Relaxed surfaces of SiAs (P63/mmc)

Miller indices refer to the conventional cell with roughly a = 3.7 Å, c = 15.3 Å. A slab's termination, or an adsorbate's site, needn't be the most stable one. Unless it was free, the lattice is the bulk crystal's, which may come from another functional.

A (0001) slab (8 As and 8 Si atoms), relaxed in r2SCAN+rVV10 with the first 8 atoms held:
16
Lattice="3.6606 0 0 -1.8303 3.1702 0 0 0 42.1156" pbc="T T F"
As 1.83 1.057 14.846
Si 0 2.113 15.929
Si 0 2.113 18.28
As 1.83 1.057 19.363
As 0 2.113 22.753
Si 1.83 1.057 23.836
Si 1.83 1.057 26.187
As 0 2.113 27.269
As 0 2.113 6.927
Si 1.83 1.057 8.008
Si 1.83 1.057 10.36
As 0 2.113 11.442
As 1.83 1.057 30.674
Si 0 2.113 31.756
Si 0 2.113 34.108
As 1.83 1.057 35.189
